Relaxed crystal structures

SrMoFe (P4/nmm), relaxed in r2SCAN:
{"group": "P4/nmm", "origin": 2, "cell": {"a": 4.192, "c": 8.978}, "sites": [["Sr", "2c", 0.25, 0.25, 0.3079], ["Mo", "2a", 0.75, 0.25, 0], ["Fe", "2c", 0.25, 0.25, 0.8702]]}

SrMoFe (Imma), relaxed in r2SCAN:
{"group": "Imma", "cell": {"a": 5.93, "b": 5.219, "c": 7.982}, "sites": [["Sr", "4e", 0, 0.25, 0.377], ["Mo", "4a", 0, 0, 0], ["Fe", "4d", 0.25, 0.25, 0.75]]}

SrMoFe (Cmcm), relaxed in r2SCAN:
{"group": "Cmcm", "cell": {"a": 4.3, "b": 110.707, "c": 4.299}, "sites": [["Fe", "4c", 0, 0.006, 0.25], ["Fe", "4c", 0.5, 0.006, 0.75], ["Fe", "4c", 0, 0.0182, 0.75], ["Fe", "4c", 0.5, 0.0182, 0.25], ["Fe", "4c", 0, 0.0305, 0.25], ["Fe", "4c", 0.5, 0.0305, 0.75], ["Mo", "4c", 0, 0.0436, 0.75], ["Mo", "4c", 0.5, 0.0437, 0.25], ["Mo", "4c", 0, 0.0584, 0.25], ["Mo", "4c", 0.5, 0.0581, 0.75], ["Mo", "4c", 0, 0.0716, 0.75], ["Mo", "4c", 0.5, 0.0717, 0.25], ["Sr", "4c", 0, 0.0958, 0.25], ["Sr", "4c", 0.5, 0.1246, 0.75], ["Sr", "4c", 0, 0.1525, 0.25], ["Sr", "4c", 0.5, 0.1803, 0.75], ["Sr", "4c", 0, 0.2082, 0.25], ["Sr", "4c", 0.5, 0.2361, 0.75]]}

SrMoFe (P4/nmm), relaxed in r2SCAN:
{"group": "P4/nmm", "origin": 2, "cell": {"a": 4.376, "c": 69.895}, "sites": [["Sr", "2c", 0.25, 0.25, 0.0214], ["Sr", "2c", 0.25, 0.25, 0.1071], ["Sr", "2c", 0.25, 0.25, 0.1928], ["Sr", "2c", 0.25, 0.25, 0.2783], ["Sr", "2c", 0.25, 0.25, 0.6813], ["Sr", "2c", 0.25, 0.25, 0.7643], ["Sr", "2c", 0.25, 0.25, 0.8501], ["Sr", "2c", 0.25, 0.25, 0.9357], ["Mo", "2c", 0.25, 0.25, 0.4102], ["Mo", "2c", 0.25, 0.25, 0.4546], ["Mo", "2c", 0.25, 0.25, 0.5003], ["Mo", "2c", 0.25, 0.25, 0.5458], ["Mo", "4f", 0.75, 0.25, 0.4317], ["Mo", "4f", 0.75, 0.25, 0.4771], ["Fe", "2c", 0.25, 0.25, 0.3349], ["Fe", "2c", 0.25, 0.25, 0.3701], ["Fe", "2c", 0.25, 0.25, 0.5904], ["Fe", "2c", 0.25, 0.25, 0.6299], ["Fe", "4f", 0.75, 0.25, 0.3523], ["Fe", "4f", 0.75, 0.25, 0.3894]]}
